Relaxed structures: amorphous SiO2/HfO2 with an oxide layer of 75% Lu and 25% Ce

Each slab has the added oxide between SiO2 below and HfO2 above. Learned potentials melted, quenched and relaxed it. DFT then relaxed only its middle, for up to 12 steps.

A slab (Ce2Hf24Lu6O109Si24), relaxed in r2SCAN:
165
Lattice="10.5 0 0 0 10.5 0 0 0 29" pbc="T T F"
O 9.98 6.447 5.061
O 8.835 9.25 5.082
O 1.002 4.284 5.407
O 8.344 1.584 5.488
Si 9.176 7.733 5.699
O 3.7 4.014 5.824
O 8.813 4.104 5.802
O 4.013 0.08 5.862
O 2.123 1.965 5.928
Si 10.143 5.045 5.901
O 7.734 7.048 5.891
O 5.351 8.254 5.855
Si 8.335 0.041 6.011
O 6.27 3.27 6.073
Si 2.203 3.553 6.233
Si 7.845 2.907 6.324
O 1.362 9.98 6.286
O 6.756 10.362 6.35
O 5.545 5.747 6.443
Si 2.582 0.539 6.515
Si 5.262 9.753 6.479
Si 5.084 4.227 6.641
Si 6.294 7.138 6.572
O 10.095 8.07 6.996
O 9.394 0.018 7.266
Si 0.196 9.522 7.351
O 10.331 5.324 7.504
O 1.98 3.914 7.821
O 7.871 2.614 7.939
O 2.798 0.661 8.114
O 6.611 7.559 8.12
O 4.989 9.603 8.066
O 4.756 4.007 8.21
Si 0.583 4.335 8.55
O 10.26 2.956 8.723
O 0.914 9.46 8.8
Si 6.12 8.819 8.986
Si 2.326 10.06 9.248
Si 8.78 2.512 9.26
O 7.422 9.675 9.326
O 4.025 6.195 9.502
O 3.107 8.691 9.526
Si 4.968 4.885 9.555
O 6.505 5.39 9.753
O 8.928 1.103 9.974
O 0.88 5.05 9.991
Si 3.978 7.6 10.332
O 8.009 3.369 10.43
O 5.473 8.278 10.355
O 2.184 0.372 10.623
O 9.01 5.741 10.615
Si 8.225 10.284 10.582
Si 7.64 4.917 10.785
O 4.735 3.946 10.855
Si 10.412 5.237 11.294
O 9.336 9.475 11.355
O 7.06 0.143 11.714
O 2.667 2.721 11.727
O 3.515 7.405 11.816
Si 2.195 1.218 11.954
O 10.295 3.769 11.998
Si 3.938 3.589 12.205
O 7.218 5.003 12.366
O 0.174 6.21 12.539
O 0.691 1.352 12.589
O 3.362 4.915 12.903
O 1.007 8.766 12.883
O 3.11 0.469 13.049
O 4.877 2.709 13.221
Si 0.001 2.759 13.245
Si 6.772 10.075 13.219
Lu 9.894 10.154 13.234
Lu 3.145 8.723 13.312
Lu 7.123 3.079 13.488
O 9.07 2.108 13.636
O 5.287 9.494 13.553
O 7.891 9.023 13.73
O 6.618 1.007 14.045
Lu 7.138 6.576 14.097
Hf 0.386 7.337 14.12
Si 3.515 5.786 14.249
O 4.883 6.656 14.338
O 0.921 3.272 14.44
Hf 4.572 0.87 14.467
O 2.288 6.883 14.461
O 6.787 4.551 14.982
O 0.295 9.274 15.124
O 9.207 6.79 15.313
O 3.341 9.636 15.365
O 3.449 4.775 15.5
O 3.801 1.923 15.935
O 6.686 7.069 16.116
Lu 2.016 3.177 16.24
O 5.629 0.279 16.298
Hf 1.576 9.795 16.541
Ce 5.476 5.095 16.661
Ce 5.219 8.76 16.713
O 1.134 1.152 16.913
Hf 8.522 7.044 17.279
O 4.267 6.884 17.423
O 0.269 8.701 17.65
Hf 5.02 1.738 17.677
O 3.89 3.664 17.683
O 6.485 3.117 17.761
O 0.556 3.667 17.845
O 7.445 8.695 17.857
O 3.238 9.242 17.922
O 7.359 5.595 18.129
O 9.911 6.302 18.606
Lu 0.238 1.687 18.851
O 5.62 0.124 18.953
O 3.478 1.537 18.967
O 9.122 0.228 19.255
Hf 3.689 6.878 19.342
Hf 0.263 4.76 19.445
O 2.229 5.413 19.445
Hf 6.97 4.137 19.472
O 4.973 5.343 19.522
Hf 7.429 9.756 19.528
O 1.421 0.068 19.582
Hf 3.489 3.672 19.607
Hf 0.136 8.963 19.559
Hf 3.464 10.139 19.66
O 8.884 3.44 19.874
O 4.953 8.31 20.035
O 5.38 2.911 20.116
O 1.588 2.978 20.124
O 1.968 8.105 20.09
O 8.756 8.287 20.134
O 0.03 4.277 21.702
O 3.529 4.275 21.705
O 7.033 4.28 21.707
O 0.035 9.526 21.714
O 3.544 9.529 21.713
O 7.04 9.531 21.717
O 0.035 1.752 21.896
O 3.535 1.753 21.902
O 7.036 1.756 21.909
O 0.035 7.005 21.9
O 3.535 7.006 21.9
O 7.035 7.007 21.907
Hf 1.784 2.871 22.187
Hf 5.284 2.871 22.193
Hf 8.787 2.872 22.19
Hf 1.786 8.122 22.195
Hf 5.287 8.123 22.199
Hf 8.787 8.125 22.2
Hf 0.037 0.289 23.292
Hf 3.537 0.287 23.294
Hf 7.037 0.289 23.298
Hf 0.033 5.535 23.285
Hf 3.531 5.536 23.286
Hf 7.034 5.536 23.291
O 1.783 1.439 23.718
O 5.283 1.439 23.723
O 8.79 1.44 23.72
O 1.782 4.246 23.655
O 5.282 4.246 23.66
O 8.784 4.247 23.659
O 1.784 6.685 23.716
O 5.281 6.685 23.722
O 8.786 6.686 23.72
O 1.789 9.497 23.664
O 5.287 9.499 23.669
O 8.787 9.498 23.672

A slab (Ce2Hf24Lu6O109Si24), relaxed in r2SCAN:
165
Lattice="10.5 0 0 0 10.5 0 0 0 29" pbc="T T F"
O 6.786 10.088 5.123
O 9.535 0.22 5.328
O 4.285 0.281 5.316
O 1.712 0.873 5.251
O 4.627 8.132 5.382
O 4.343 5.45 5.629
O 7.779 2.079 5.682
O 3.583 2.873 5.675
O 2.183 6.984 5.697
Si 5.308 9.598 5.733
Si 8.001 0.454 5.861
Si 3.167 1.306 5.883
O 9.868 6.897 6.007
Si 0.483 0.132 6.062
Si 3.774 6.914 6.093
O 8.024 4.979 6.274
O 0.832 9.074 6.336
Si 4.42 4.039 6.457
Si 0.841 7.464 6.485
Si 7.532 3.424 6.606
O 5.934 3.531 6.664
Si 8.569 6.41 6.896
O 7.524 7.674 7.138
O 5.565 9.463 7.33
O 7.997 10.326 7.39
O 0.487 0.898 7.509
O 3.092 1.121 7.489
O 3.866 6.94 7.738
Si 7.041 9.083 7.892
O 8.294 2.97 7.957
O 3.903 4.361 7.972
O 1.005 6.893 8.009
O 9.058 6.115 8.407
Si 1.804 0.98 8.454
Si 3.947 5.738 8.845
Si 10.286 6.977 9.098
O 5.568 5.694 9.229
O 1.781 2.289 9.444
Si 8.268 2.516 9.499
O 9.845 8.441 9.527
O 6.848 9.027 9.512
O 2.094 10.262 9.513
O 8.977 1.166 9.938
O 6.694 2.508 9.902
O 3.076 5.841 10.189
O 4.201 3.101 10.339
O 0.018 5.949 10.344
O 8.957 3.703 10.476
Si 6.273 5.952 10.637
O 7.865 6.206 10.601
Si 2.692 2.645 10.742
O 4.371 9.635 10.773
Lu 8.748 9.736 10.794
Si 9.169 5.269 10.882
Si 5.787 8.867 10.865
Si 5.656 3.045 11.015
Si 2.808 10.158 10.984
O 5.546 7.297 11.168
O 6.213 4.548 11.505
O 2.961 1.229 11.597
O 2.05 3.857 11.581
Si 2.71 5.387 11.785
O 6.831 9.427 11.911
O 2 9.353 12.073
O 5.708 2.176 12.349
O 9.267 5.221 12.522
O 1.726 6.393 12.508
O 9.137 8.009 12.534
O 8.544 0.618 12.629
O 4.069 5.173 12.64
Ce 8.897 2.573 12.886
O 0.355 1.724 13.232
Si 8.723 6.597 13.311
Lu 0.963 8.097 13.439
O 7.16 6.406 13.632
Lu 4.503 1.242 13.771
Hf 5.609 4.88 13.874
Lu 7.853 9.507 13.864
O 7.317 3.422 14.261
O 5.918 10.361 14.396
O 10.175 9.897 14.545
Si 0.151 0.969 14.679
O 4.437 3.233 14.741
O 9.56 6.818 14.69
O 9.365 1.948 15.157
O 4.976 5.92 15.292
O 2.024 8.197 15.267
O 1.371 1.052 15.704
O 7.43 8.79 15.865
O 4.467 1.14 16.047
Hf 7.942 2.977 16.151
Si 4.476 2.75 16.331
Hf 8.236 7.023 16.336
O 7.764 5.043 16.475
Hf 5.879 10.099 16.45
Lu 3.868 6.873 16.801
O 7.331 1.113 16.905
O 5.928 3.237 16.917
Ce 0.967 9.079 16.858
O 4.727 8.677 16.981
O 3.356 3.109 17.466
O 9.693 7.549 17.483
O 10.163 0.128 17.739
Lu 1.327 1.845 17.779
O 0.25 3.657 17.776
O 2.046 7.248 17.801
O 2.376 10.414 18.074
O 8.138 3.308 18.249
O 7.286 6.934 18.166
Hf 6.702 4.987 18.345
O 4.745 5.432 18.319
O 5.417 0.268 18.603
Hf 6.745 1.776 18.758
Hf 9.809 3.765 19.446
O 5.777 3.358 19.514
Hf 3.848 3.817 19.457
Hf 8.966 7.203 19.462
Hf 3.663 10.455 19.518
O 0.028 5.777 19.612
O 0.215 8.581 19.642
O 0.153 1.861 19.708
Hf 1.639 7.06 19.674
Hf 9.726 10.47 19.698
O 3.074 1.89 19.936
O 8.028 5.282 19.978
O 8.217 8.982 20.047
O 8.086 1.369 20.059
O 2.678 5.293 20.105
O 2.892 8.715 20.145
O 4.131 0.068 21.741
O 9.38 0.065 21.739
O 4.131 3.571 21.742
O 9.382 3.567 21.738
O 4.131 7.069 21.74
O 9.38 7.065 21.738
O 1.603 0.068 21.936
O 6.851 0.066 21.934
O 1.602 3.567 21.937
O 6.853 3.566 21.936
O 1.603 7.068 21.935
O 6.852 7.066 21.934
Hf 2.715 1.818 22.225
Hf 7.965 1.816 22.221
Hf 2.715 5.319 22.225
Hf 7.966 5.316 22.221
Hf 2.717 8.818 22.224
Hf 7.965 8.817 22.221
Hf 0.129 0.065 23.325
Hf 5.379 0.065 23.325
Hf 0.128 3.566 23.324
Hf 5.38 3.566 23.326
Hf 0.128 7.066 23.324
Hf 5.379 7.066 23.325
O 1.273 1.816 23.748
O 4.081 1.819 23.699
O 6.524 1.816 23.747
O 9.331 1.819 23.696
O 1.272 5.316 23.747
O 4.081 5.323 23.7
O 6.524 5.315 23.746
O 9.331 5.318 23.697
O 1.273 8.817 23.748
O 4.082 8.819 23.7
O 6.525 8.816 23.744
O 9.331 8.817 23.696

A slab (Ce2Hf24Lu6O109Si24), relaxed in r2SCAN:
165
Lattice="10.5 0 0 0 10.5 0 0 0 29" pbc="T T F"
O 10.209 9.089 5.223
O 7.659 10.104 5.214
O 9.969 1.146 5.311
O 5.818 1.536 5.328
O 5.078 9.391 5.288
O 4.571 6.675 5.404
O 2.568 8.235 5.424
O 1.618 2.688 5.574
Si 9.177 10.267 5.744
Si 6.171 0 5.79
O 4.926 4.071 5.775
O 2.42 5.132 5.815
Si 4.148 8.184 5.878
Si 1.2 8.951 5.938
O 1.77 10.483 5.949
O 7.561 3.459 5.963
Si 0.911 1.338 6.08
Si 6.017 2.934 6.168
Si 4.015 5.354 6.193
Si 1.333 4.062 6.408
O 10.188 4.301 6.415
Si 8.727 3.839 7.052
O 0.701 8.116 7.242
O 6.209 0.022 7.42
O 9.097 10.41 7.384
O 4.386 8.223 7.5
O 0.667 1.459 7.679
O 5.759 2.565 7.738
O 4.184 5.686 7.801
O 1.819 3.884 7.93
O 8.077 5.046 7.913
O 8.884 2.545 8.026
Si 9.695 1.157 8.27
O 1.311 6.264 8.395
Si 5.887 1.155 8.529
Si 4.749 7.035 8.561
O 6.361 6.863 8.771
Si 0.97 7.788 8.776
Si 1.499 4.893 9.16
Si 7.176 5.485 9.18
O 9.956 8.052 9.346
O 4.581 0.711 9.415
O 7.101 1.295 9.629
O 9.873 0.638 9.772
O 0.071 4.514 9.812
O 6.119 4.456 9.805
O 2.017 8.193 9.912
O 4.308 7.238 10.078
O 2.499 5.375 10.388
O 8.264 5.765 10.403
Si 2.84 7.009 10.699
Ce 8.632 8.21 10.943
Si 4.365 1.079 11.034
O 4.46 2.729 10.966
Si 9.732 5.232 11.013
Si 5.609 3.841 11.245
Si 7.089 1.414 11.27
Si 9.97 0.491 11.387
O 10.288 6.624 11.588
O 5.792 0.596 11.743
O 6.941 2.97 11.797
O 10.269 9.465 11.806
O 3.207 0.539 11.942
O 8.417 0.737 11.859
O 0.442 1.609 11.97
O 9.684 4.025 12.075
O 5.085 4.916 12.268
O 2.682 7.118 12.265
Si 0.274 2.998 12.811
O 7.753 8.148 12.774
O 1.756 3.513 13.08
Lu 3.136 5.142 13.105
Lu 0.701 7.731 13.372
O 8.578 5.944 13.767
Lu 2.761 0.456 14.113
O 9.869 2.69 14.099
Lu 8.101 4.04 14.306
Si 8.138 7.412 14.258
O 1.514 9.353 14.307
O 1.48 6.072 14.43
O 9.482 8.213 14.758
O 3.92 5.796 15.012
O 6.297 4.307 15.288
O 6.894 7.341 15.289
O 3.98 0.502 15.788
O 1.503 1.088 15.78
Si 2.428 5.987 15.756
Lu 0.132 9.74 16.039
Hf 5.706 5.871 16.103
O 9.348 0.888 16.209
Ce 0.165 2.762 16.226
O 8.935 4.166 16.23
O 2.085 4.575 16.501
O 2.494 7.405 16.513
Hf 3.011 0.811 17.429
O 4.474 5.492 17.716
O 6.934 6.054 17.905
O 9.515 9.221 17.869
O 1.548 9.688 17.857
Lu 8.177 0.761 18.016
O 1.634 2.477 18.049
O 9.554 2.617 18.11
O 6.992 2.679 18.072
O 9.496 6.128 18.075
O 6.937 9.344 18.105
O 4.136 2.31 18.301
Hf 8.351 4.295 18.268
Hf 2.784 8.015 18.416
Hf 2.91 4.18 18.462
Hf 8.281 7.738 18.498
O 4.014 9.859 18.498
O 1.989 6.068 18.665
Hf 5.543 5.915 19.541
O 4.431 7.612 19.514
Hf 5.676 2.649 19.565
Hf 5.636 9.383 19.583
Hf 0.247 9.625 19.625
O 9.5 0.712 19.733
Hf 0.33 2.417 19.698
Hf 0.267 6.033 19.683
O 9.652 4.311 19.847
O 4.378 4.299 19.927
O 6.449 0.768 19.995
O 6.941 4.346 20.015
O 9.606 7.812 19.998
O 1.555 0.749 20.133
O 1.646 4.095 20.11
O 6.896 7.674 20.083
O 1.635 8.038 20.073
O 0.437 2.519 21.756
O 5.687 2.521 21.76
O 0.442 6.022 21.758
O 5.69 6.02 21.759
O 0.44 9.524 21.759
O 5.69 9.523 21.76
O 2.965 2.521 21.958
O 8.216 2.52 21.955
O 2.969 6.019 21.956
O 8.218 6.02 21.953
O 2.968 9.521 21.956
O 8.217 9.521 21.962
Hf 1.855 0.77 22.241
Hf 7.105 0.77 22.245
Hf 1.855 4.271 22.243
Hf 7.104 4.27 22.242
Hf 1.857 7.77 22.242
Hf 7.106 7.77 22.244
Hf 4.44 2.52 23.347
Hf 9.692 2.519 23.343
Hf 4.442 6.019 23.346
Hf 9.691 6.019 23.344
Hf 4.442 9.521 23.345
Hf 9.694 9.519 23.347
O 0.49 0.771 23.715
O 5.738 0.772 23.718
O 0.487 4.27 23.713
O 5.738 4.269 23.716
O 0.489 7.772 23.715
O 5.739 7.769 23.716
O 3.297 0.771 23.769
O 8.548 0.772 23.771
O 3.296 4.271 23.771
O 8.546 4.27 23.766
O 3.298 7.771 23.768
O 8.548 7.768 23.77

A slab (Ce2Hf24Lu6O109Si24), relaxed in r2SCAN:
165
Lattice="10.5 0 0 0 10.5 0 0 0 30" pbc="T T F"
O 7.376 3.233 5.308
O 6.539 0.26 5.716
Si 7.037 1.801 6.093
O 9.09 5.178 6.208
Si 7.638 4.477 6.349
O 6.461 5.6 6.262
O 8.537 1.467 6.621
O 4.227 7.091 6.722
O 10.352 9.984 6.678
O 5.668 2.308 6.833
O 6.605 8.215 6.781
O 0.634 2.072 6.901
O 10.481 7.232 6.936
Si 6.073 9.755 6.933
Si 5.798 6.813 7.091
O 4.453 9.65 7.07
Si 9.944 0.983 7.208
O 2.06 8.692 7.203
O 3.15 3.108 7.298
O 0.946 4.693 7.31
Si 10.15 5.696 7.334
Si 3.575 8.362 7.54
Si 0.469 8.68 7.454
Si 1.544 3.213 7.639
O 7.687 3.846 7.847
Si 4.573 2.698 7.959
O 6.627 10.364 8.349
O 5.784 6.479 8.699
O 9.738 0.863 8.808
O 9.519 5.755 8.827
O 4.537 1.378 8.915
O 5.279 3.87 8.874
O 0.088 8.867 9.036
O 3.736 7.984 9.129
O 1.504 2.949 9.227
Si 6.876 3.673 9.232
Si 5.978 0.838 9.48
O 6.989 2.12 9.683
Si 0.36 1.743 9.811
Si 4.893 7.141 9.922
O 7.54 4.655 10.326
Si 8.844 5.686 10.26
O 1.096 0.432 10.446
Si 0.154 9.56 10.489
O 8.425 7.197 10.586
O 5.955 7.982 10.832
O 5.769 0.214 10.939
O 9.951 2.541 10.883
O 9.154 10.091 10.929
O 4.14 6.148 10.992
O 9.868 5.142 11.381
O 0.643 8.46 11.576
Si 7.26 7.514 11.686
Si 9.985 3.647 12.072
Si 5.92 0.897 12.41
Si 8.657 10.114 12.459
O 5.634 2.439 12.551
O 7.08 6.234 12.579
Si 3.734 6.406 12.563
O 0.972 3.609 12.733
O 7.957 8.627 12.677
O 3.878 8.004 12.825
O 7.497 0.653 12.881
O 2.151 6.024 12.895
O 8.794 3.475 13.146
Lu 6.621 4.266 13.111
Ce 10.408 7.655 13.416
O 9.949 10.17 13.408
O 5.095 10.402 13.428
O 4.639 5.546 13.602
Si 1.393 4.818 13.739
Si 4.338 9.055 13.985
O 0.003 5.447 14.306
O 3.026 9.506 14.79
O 2.372 4.285 14.905
O 5.415 8.324 14.959
O 7.179 4.58 15.08
O 0.732 8.2 15.073
Lu 10.179 0.417 15.427
Hf 8.923 3.668 15.426
Ce 6.83 0.01 15.6
O 8.494 1.747 15.606
Lu 5.036 6.279 15.589
O 8.553 9.553 15.608
O 0.457 2.635 15.666
O 5.771 1.834 16.141
Si 1.714 3.499 16.202
Hf 2.257 8.747 16.44
O 3.253 6.974 16.64
O 2.942 2.634 16.822
O 5.266 4.772 17.14
O 0.615 9.927 17.12
O 9.18 4.312 17.281
O 1.36 4.642 17.296
Hf 4.771 2.835 17.377
O 6.478 9.72 17.549
O 3.374 10.022 17.457
Lu 3.063 5.658 18.558
Hf 10.343 5.031 18.737
O 1.154 6.792 18.846
O 4.998 1.494 18.993
Lu 6.5 5.252 18.99
O 8.497 6.188 19.048
O 4.985 6.79 18.985
O 1.437 1.494 19.074
Lu 10.402 10.401 19.084
Hf 3.126 0.25 19.19
O 8.335 0.837 19.169
Hf 6.465 10.342 19.32
O 4.441 4.014 19.425
O 1.689 4.359 19.801
O 1.814 9.417 19.847
O 9.832 3.476 19.995
O 4.596 9.572 19.996
O 6.901 3.492 20.16
O 9.873 8.678 20.244
O 6.955 8.688 20.33
Hf 8.416 2.188 20.618
Hf 1.256 2.669 20.641
Hf 8.46 7.34 20.636
Hf 1.213 7.664 20.602
Hf 5.058 2.678 20.735
Hf 5.025 7.725 20.666
O 3.187 1.701 21.026
O 3.132 6.85 20.976
O 6.562 1.159 21.108
O 10.2 1.181 21.101
O 6.59 6.271 21.068
O 10.202 6.255 21.103
O 1.403 4.546 22.682
O 4.897 4.547 22.681
O 8.4 4.551 22.676
O 1.397 9.797 22.679
O 4.906 9.798 22.677
O 8.396 9.799 22.68
O 1.399 1.822 22.879
O 4.902 1.822 22.873
O 8.4 1.827 22.864
O 1.402 7.072 22.875
O 4.9 7.074 22.871
O 8.399 7.075 22.872
Hf 3.149 0.71 23.162
Hf 6.652 0.707 23.162
Hf 10.147 0.709 23.163
Hf 3.151 5.957 23.167
Hf 6.649 5.959 23.162
Hf 10.149 5.96 23.162
Hf 1.4 3.295 24.266
Hf 4.902 3.292 24.264
Hf 8.4 3.293 24.258
Hf 1.4 8.543 24.262
Hf 4.901 8.543 24.262
Hf 8.399 8.544 24.263
O 3.149 4.585 24.641
O 6.648 4.584 24.632
O 10.148 4.587 24.634
O 3.15 9.836 24.631
O 6.649 9.836 24.638
O 10.145 9.837 24.635
O 3.151 2.144 24.69
O 6.654 2.142 24.687
O 10.145 2.146 24.689
O 3.151 7.396 24.69
O 6.648 7.393 24.689
O 10.149 7.395 24.688

A slab (Ce2Hf24Lu6O109Si24), relaxed in r2SCAN:
165
Lattice="10.5 0 0 0 10.5 0 0 0 29" pbc="T T F"
O 6.931 1.698 5.161
O 6.355 4.455 5.391
O 7.755 9.486 5.385
O 8.863 3.273 5.51
O 6.727 7.056 5.66
O 9.401 7.14 5.748
Si 7.271 3.165 5.805
Si 6.895 0.259 5.963
O 0.881 2.665 5.998
Si 8.002 7.991 6.047
O 5.298 10.439 5.965
O 4.234 6.1 6.075
Si 5.842 5.8 6.206
O 1.516 6.285 6.214
O 3.029 1.208 6.583
Si 10.006 3.238 6.647
O 3.01 3.944 6.605
Si 2.876 5.554 6.799
Si 10.464 6.344 6.754
Si 2.219 2.569 6.917
O 10.113 4.796 7.093
Si 4.367 0.51 7.168
O 7.133 3.147 7.418
O 7.339 0.576 7.521
O 8.03 8.326 7.632
O 6.109 5.636 7.793
O 9.803 2.257 7.966
O 5.075 1.674 8.071
O 4.183 9.731 8.131
O 10.271 7.116 8.178
Si 6.678 1.872 8.288
O 2.779 5.827 8.399
O 1.797 2.549 8.497
Si 8.895 7.682 8.836
O 5.635 7.898 8.962
Si 0.397 1.951 9.141
Si 6.254 6.443 9.193
O 0.537 0.333 9.443
Si 4.902 9.205 9.47
O 7.843 6.684 9.571
O 6.817 2.034 9.908
O 0.884 4.837 9.882
Si 2.46 5.254 9.888
O 9.535 8.538 10.056
O 3.371 3.899 10.155
O 6.043 10.172 10.16
O 8.649 0.357 10.266
O 5.451 5.807 10.419
Si 10.01 10.043 10.427
O 3.675 9.016 10.479
O 10.452 2.594 10.55
Si 7.184 0.668 10.81
Si 10.434 4.181 11.021
Ce 4.13 2.22 11.071
O 9.019 4.856 11.131
O 2.647 6.288 11.063
Si 5.28 6.222 12.016
O 0.009 9.98 11.982
Si 3.789 9.02 12.106
O 2.444 1.779 12.163
Lu 8.767 6.641 12.255
O 7.301 0.837 12.397
O 4.557 10.376 12.433
O 0.603 4.327 12.532
O 6.742 6.49 12.539
O 4.469 7.595 12.521
O 4.429 5.047 12.716
O 0.379 7.322 12.653
O 2.339 8.994 12.799
O 5.015 2.537 12.874
Si 0.752 8.835 12.997
Lu 2.236 5.811 13.076
O 8.323 8.692 13.31
Lu 9.329 0.538 13.825
Si 2.232 2.012 13.77
Lu 5.737 0.731 13.974
O 0.631 1.89 14.025
O 2.588 3.606 14.116
O 8.787 5.439 14.1
Hf 10.304 3.918 14.448
Hf 4.752 3.905 14.485
O 0.325 9.352 14.474
O 3.21 1.085 14.698
O 8.821 2.56 14.676
Si 7.452 8.822 14.65
O 5.803 9.014 14.676
O 0.911 5.749 14.943
O 6.106 5.394 14.995
O 3.569 5.877 15.012
O 6.009 2.482 15.205
O 7.848 10.331 15.204
Si 7.695 5.733 15.283
O 7.476 7.375 15.485
Hf 4.964 7.255 15.552
O 3.34 8.477 15.738
Lu 0.687 7.876 16.243
O 0.635 3.563 16.294
O 3.895 3.617 16.332
Hf 2.252 4.874 16.288
Lu 7.689 2.747 16.431
O 8.15 4.782 16.488
Ce 3.224 10.341 16.638
O 9.43 7.737 17.314
O 1.763 6.442 17.448
O 5.241 6.989 17.425
O 1.442 9.492 17.476
O 5.079 1.134 17.61
O 9.154 1.929 17.792
O 2.08 1.446 17.982
Hf 0.484 2.88 18.242
Hf 4.099 2.904 18.251
O 2.411 4.082 18.357
O 5.432 4.255 18.704
O 7.394 9.708 19.007
O 3.593 9.818 19.036
Hf 8.895 8.009 19.115
Hf 5.393 6.135 19.237
O 0.102 4.433 19.275
Hf 1.58 10.441 19.333
Hf 5.422 0.238 19.409
Hf 8.724 0.715 19.38
Hf 1.574 5.795 19.383
O 10.11 9.668 19.376
O 0.218 1.572 19.839
O 6.983 1.631 19.845
O 3.54 6.633 19.821
O 7.142 7.022 19.775
O 3.945 1.782 19.905
O 0.12 7.109 19.851
O 1.859 0.449 21.494
O 5.362 0.45 21.494
O 8.857 0.443 21.491
O 1.853 5.698 21.492
O 5.36 5.7 21.489
O 8.863 5.693 21.49
O 1.86 2.974 21.683
O 5.359 2.976 21.68
O 8.859 2.969 21.686
O 1.859 8.224 21.683
O 5.359 8.226 21.681
O 8.861 8.22 21.683
Hf 0.109 1.855 21.975
Hf 3.609 1.859 21.975
Hf 7.108 1.856 21.976
Hf 0.109 7.104 21.976
Hf 3.608 7.11 21.973
Hf 7.108 7.107 21.971
Hf 1.859 4.442 23.074
Hf 5.359 4.443 23.071
Hf 8.859 4.441 23.074
Hf 1.859 9.691 23.076
Hf 5.36 9.692 23.074
Hf 8.859 9.69 23.074
O 0.107 0.481 23.446
O 3.609 0.483 23.446
O 3.607 5.734 23.442
O 7.108 5.734 23.442
O 7.11 0.483 23.45
O 0.11 3.29 23.501
O 3.61 3.293 23.5
O 7.106 3.293 23.501
O 0.106 5.731 23.451
O 0.11 8.54 23.502
O 3.61 8.542 23.502
O 7.108 8.541 23.497
